Relaxed structures from a DFT study of Si2Cl6 adsorbed on bare Ge(100), with buckled dimers (p(2×2))

They can include metastable forms and reference structures, such as a clean host or a free molecule. Learned potentials proposed many of the starting structures, and made any amorphous part.

A slab (6 Cl, 56 Ge, 16 H and 2 Si atoms), relaxed in r2SCAN+rVV10 with the first 32 atoms held:
80
Lattice="11.3135 0 0 0 11.3135 0 0 0 31" pbc="T T F"
H 3.683 0.842 5.007
H 9.322 0.855 5
H 4.815 1.974 5.007
H 10.459 1.992 5
H 0.855 3.665 5
H 6.498 3.683 5.007
H 1.992 4.802 5
H 7.63 4.815 5.007
H 3.665 6.511 5
H 9.34 6.498 5.007
H 4.802 7.649 5
H 10.472 7.63 5.007
H 0.842 9.34 5.007
H 6.511 9.322 5
H 1.974 10.472 5.007
H 7.649 10.459 5
Ge 2.828 0 5.938
Ge 8.485 0 5.938
Ge 0 2.828 5.938
Ge 5.657 2.828 5.938
Ge 2.828 5.657 5.938
Ge 8.485 5.657 5.938
Ge 0 8.485 5.938
Ge 5.657 8.485 5.938
Ge 1.414 1.414 7.353
Ge 7.071 1.414 7.353
Ge 4.243 4.243 7.353
Ge 9.899 4.243 7.353
Ge 1.414 7.071 7.353
Ge 7.071 7.071 7.353
Ge 4.243 9.899 7.353
Ge 9.899 9.899 7.353
Ge 11.306 0.015 8.756
Ge 8.526 2.795 8.759
Ge 2.782 2.868 8.765
Ge 0.015 5.633 8.76
Ge 5.649 5.67 8.757
Ge 2.874 8.444 8.754
Ge 8.448 8.517 8.758
Ge 5.654 11.311 8.769
Ge 4.207 1.442 10.109
Ge 7.095 4.238 10.084
Ge 9.889 7.077 10.076
Ge 1.451 9.896 10.067
Ge 7.052 9.911 10.245
Ge 9.924 1.407 10.251
Ge 1.392 4.25 10.277
Ge 4.255 7.043 10.255
Ge 0.042 8.467 11.41
Ge 5.67 2.842 11.47
Ge 8.511 5.642 11.48
Ge 2.816 11.308 11.51
Ge 8.469 0.018 11.676
Ge 11.31 2.814 11.75
Ge 2.832 5.651 11.726
Ge 5.631 8.502 11.701
Ge 9.954 9.815 12.914
Ge 7.086 1.549 13.033
Ge 7.11 7.018 13.015
Ge 1.455 7.252 13.017
Ge 1.555 1.432 13.115
Ge 4.198 4.074 13.075
Ge 9.712 4.175 13.081
Ge 4.078 9.845 13.086
Ge 4.967 0.665 13.855
Ge 6.343 4.872 13.905
Ge 10.752 6.22 13.979
Ge 0.7 10.602 13.961
Ge 8.995 7.994 14.24
Ge 3.279 2.371 14.7
Ge 8.054 3.17 14.711
Ge 2.412 8.861 14.718
Cl 7.877 10.741 15.547
Cl 0.122 6.029 16.376
Si 8.908 8.982 16.444
Cl 10.729 10.026 16.758
Cl 8.352 5.477 17.378
Si 9.768 6.974 17.476
Cl 7.509 8.91 18.005
Cl 10.553 6.996 19.362

A slab (6 Cl, 56 Ge, 16 H and 2 Si atoms), relaxed in r2SCAN+rVV10 with the first 32 atoms held:
80
Lattice="11.3135 0 0 0 11.3135 0 0 0 31" pbc="T T F"
H 3.683 0.842 5.007
H 9.322 0.855 5
H 4.815 1.974 5.007
H 10.459 1.992 5
H 0.855 3.665 5
H 6.498 3.683 5.007
H 1.992 4.802 5
H 7.63 4.815 5.007
H 3.665 6.511 5
H 9.34 6.498 5.007
H 4.802 7.649 5
H 10.472 7.63 5.007
H 0.842 9.34 5.007
H 6.511 9.322 5
H 1.974 10.472 5.007
H 7.649 10.459 5
Ge 2.828 0 5.938
Ge 8.485 0 5.938
Ge 0 2.828 5.938
Ge 5.657 2.828 5.938
Ge 2.828 5.657 5.938
Ge 8.485 5.657 5.938
Ge 0 8.485 5.938
Ge 5.657 8.485 5.938
Ge 1.414 1.414 7.353
Ge 7.071 1.414 7.353
Ge 4.243 4.243 7.353
Ge 9.899 4.243 7.353
Ge 1.414 7.071 7.353
Ge 7.071 7.071 7.353
Ge 4.243 9.899 7.353
Ge 9.899 9.899 7.353
Ge 11.305 0.007 8.761
Ge 8.531 2.784 8.757
Ge 2.783 2.875 8.761
Ge 0.011 5.646 8.759
Ge 5.65 5.664 8.762
Ge 2.874 8.438 8.756
Ge 8.439 8.531 8.758
Ge 5.661 11.309 8.764
Ge 4.214 1.441 10.09
Ge 7.096 4.215 10.081
Ge 9.877 7.09 10.072
Ge 1.44 9.872 10.078
Ge 9.923 1.397 10.258
Ge 1.394 4.265 10.265
Ge 4.261 7.048 10.259
Ge 7.048 9.922 10.259
Ge 5.659 2.831 11.479
Ge 8.491 5.656 11.461
Ge 0.001 8.476 11.458
Ge 2.821 11.31 11.475
Ge 8.48 0.012 11.709
Ge 0.002 2.827 11.723
Ge 2.831 5.656 11.724
Ge 5.646 8.491 11.709
Ge 7.198 7.091 13.025
Ge 9.885 9.774 13.019
Ge 1.565 1.449 13.07
Ge 7.107 1.565 13.065
Ge 4.212 4.095 13.071
Ge 9.749 4.209 13.059
Ge 1.452 7.226 13.059
Ge 4.091 9.869 13.058
Ge 4.971 0.689 13.846
Ge 10.641 6.334 13.843
Ge 6.347 4.969 13.86
Ge 0.691 10.628 13.858
Ge 8.924 8.053 14.557
Ge 3.277 2.382 14.678
Ge 8.048 3.269 14.678
Ge 2.391 8.929 14.678
Cl 5.8 8.595 16.228
Cl 8.628 11.195 16.279
Cl 7.855 6.114 17.206
Cl 10.906 8.916 17.255
Si 7.284 8.053 17.533
Si 9.02 9.646 17.563
Cl 6.426 8.063 19.389
Cl 9.051 10.467 19.435

A slab (6 Cl, 56 Ge, 16 H and 2 Si atoms), relaxed in r2SCAN+rVV10 with the first 32 atoms held:
80
Lattice="11.3135 0 0 0 11.3135 0 0 0 31" pbc="T T F"
H 3.683 0.842 5.007
H 9.322 0.855 5
H 4.815 1.974 5.007
H 10.459 1.992 5
H 0.855 3.665 5
H 6.498 3.683 5.007
H 1.992 4.802 5
H 7.63 4.815 5.007
H 3.665 6.511 5
H 9.34 6.498 5.007
H 4.802 7.649 5
H 10.472 7.63 5.007
H 0.842 9.34 5.007
H 6.511 9.322 5
H 1.974 10.472 5.007
H 7.649 10.459 5
Ge 2.828 0 5.938
Ge 8.485 0 5.938
Ge 0 2.828 5.938
Ge 5.657 2.828 5.938
Ge 2.828 5.657 5.938
Ge 8.485 5.657 5.938
Ge 0 8.485 5.938
Ge 5.657 8.485 5.938
Ge 1.414 1.414 7.353
Ge 7.071 1.414 7.353
Ge 4.243 4.243 7.353
Ge 9.899 4.243 7.353
Ge 1.414 7.071 7.353
Ge 7.071 7.071 7.353
Ge 4.243 9.899 7.353
Ge 9.899 9.899 7.353
Ge 11.307 0.007 8.761
Ge 8.53 2.782 8.757
Ge 2.783 2.874 8.758
Ge 0.005 5.652 8.764
Ge 5.65 5.663 8.762
Ge 2.876 8.439 8.756
Ge 8.439 8.53 8.761
Ge 5.668 11.302 8.759
Ge 4.222 1.434 10.073
Ge 7.098 4.215 10.081
Ge 9.871 7.097 10.09
Ge 1.439 9.871 10.078
Ge 9.917 1.391 10.259
Ge 1.392 4.265 10.259
Ge 4.266 7.052 10.259
Ge 7.05 9.92 10.266
Ge 5.656 2.821 11.462
Ge 8.481 5.652 11.479
Ge 0.003 8.489 11.476
Ge 2.835 11.311 11.459
Ge 11.303 2.832 11.709
Ge 2.824 5.667 11.709
Ge 5.659 8.482 11.724
Ge 8.488 11.312 11.723
Ge 1.542 1.429 13.023
Ge 4.225 4.116 13.026
Ge 7.108 1.566 13.06
Ge 9.751 4.208 13.065
Ge 7.221 7.103 13.072
Ge 1.448 7.222 13.06
Ge 9.867 9.749 13.07
Ge 4.09 9.863 13.058
Ge 4.983 0.674 13.842
Ge 10.628 6.343 13.848
Ge 6.347 4.968 13.862
Ge 0.689 10.623 13.859
Ge 3.265 2.389 14.56
Ge 8.047 3.267 14.679
Ge 8.934 8.037 14.677
Ge 2.389 8.922 14.677
Cl 0.123 2.684 16.3
Cl 2.75 5.498 16.256
Cl 2.398 0.387 17.241
Cl 5.21 3.414 17.23
Si 1.675 2.273 17.573
Si 3.276 4.002 17.554
Cl 0.865 2.22 19.449
Cl 3.264 4.85 19.414

A slab (6 Cl, 56 Ge, 16 H and 2 Si atoms), relaxed in r2SCAN+rVV10 with the first 32 atoms held:
80
Lattice="11.3135 0 0 0 11.3135 0 0 0 31" pbc="T T F"
H 3.683 0.842 5.007
H 9.322 0.855 5
H 4.815 1.974 5.007
H 10.459 1.992 5
H 0.855 3.665 5
H 6.498 3.683 5.007
H 1.992 4.802 5
H 7.63 4.815 5.007
H 3.665 6.511 5
H 9.34 6.498 5.007
H 4.802 7.649 5
H 10.472 7.63 5.007
H 0.842 9.34 5.007
H 6.511 9.322 5
H 1.974 10.472 5.007
H 7.649 10.459 5
Ge 2.828 0 5.938
Ge 8.485 0 5.938
Ge 0 2.828 5.938
Ge 5.657 2.828 5.938
Ge 2.828 5.657 5.938
Ge 8.485 5.657 5.938
Ge 0 8.485 5.938
Ge 5.657 8.485 5.938
Ge 1.414 1.414 7.353
Ge 7.071 1.414 7.353
Ge 4.243 4.243 7.353
Ge 9.899 4.243 7.353
Ge 1.414 7.071 7.353
Ge 7.071 7.071 7.353
Ge 4.243 9.899 7.353
Ge 9.899 9.899 7.353
Ge 11.303 0.012 8.756
Ge 8.525 2.786 8.756
Ge 2.787 2.87 8.767
Ge 0.021 5.639 8.759
Ge 5.645 5.667 8.755
Ge 2.866 8.446 8.758
Ge 8.451 8.519 8.762
Ge 5.66 11.31 8.767
Ge 4.218 1.44 10.105
Ge 7.085 4.221 10.069
Ge 9.895 7.081 10.079
Ge 1.432 9.888 10.077
Ge 9.925 1.4 10.257
Ge 1.399 4.258 10.278
Ge 4.253 7.046 10.253
Ge 7.055 9.916 10.253
Ge 8.521 5.609 11.43
Ge 0.037 8.464 11.449
Ge 5.663 2.841 11.481
Ge 2.826 11.299 11.488
Ge 8.466 0.023 11.705
Ge 11.304 2.824 11.736
Ge 2.833 5.666 11.735
Ge 5.636 8.499 11.697
Ge 7.152 6.994 12.936
Ge 1.44 7.242 13.046
Ge 9.956 9.832 12.991
Ge 1.572 1.453 13.082
Ge 7.103 1.58 13.073
Ge 4.211 4.086 13.072
Ge 9.724 4.209 13.05
Ge 4.093 9.863 13.082
Ge 4.963 0.698 13.845
Ge 6.349 4.912 13.938
Ge 0.773 10.612 13.901
Ge 10.854 6.112 14.134
Ge 9.061 7.88 14.196
Ge 3.276 2.392 14.692
Ge 8.1 3.224 14.729
Ge 2.424 8.871 14.71
Cl 7.001 10.158 16.09
Cl 0.066 5.639 16.213
Si 8.309 8.567 16.329
Cl 5.447 6.363 16.4
Si 7.059 7 17.549
Cl 9.861 9.175 17.523
Cl 8.16 5.365 18.02
Cl 6.287 7.842 19.229

The free adsorbate (6 Cl and 2 Si atoms), relaxed in r2SCAN+rVV10:
8
pbc="F F F"
Si -0.362 1.092 -0.174
Cl 1.792 -1.552 -1.197
Si 0.362 -1.092 0.174
Cl 1.135 -1.254 2.048
Cl -1.213 -2.363 -0.029
Cl -1.141 1.252 -2.046
Cl -1.787 1.554 1.201
Cl 1.214 2.362 0.022
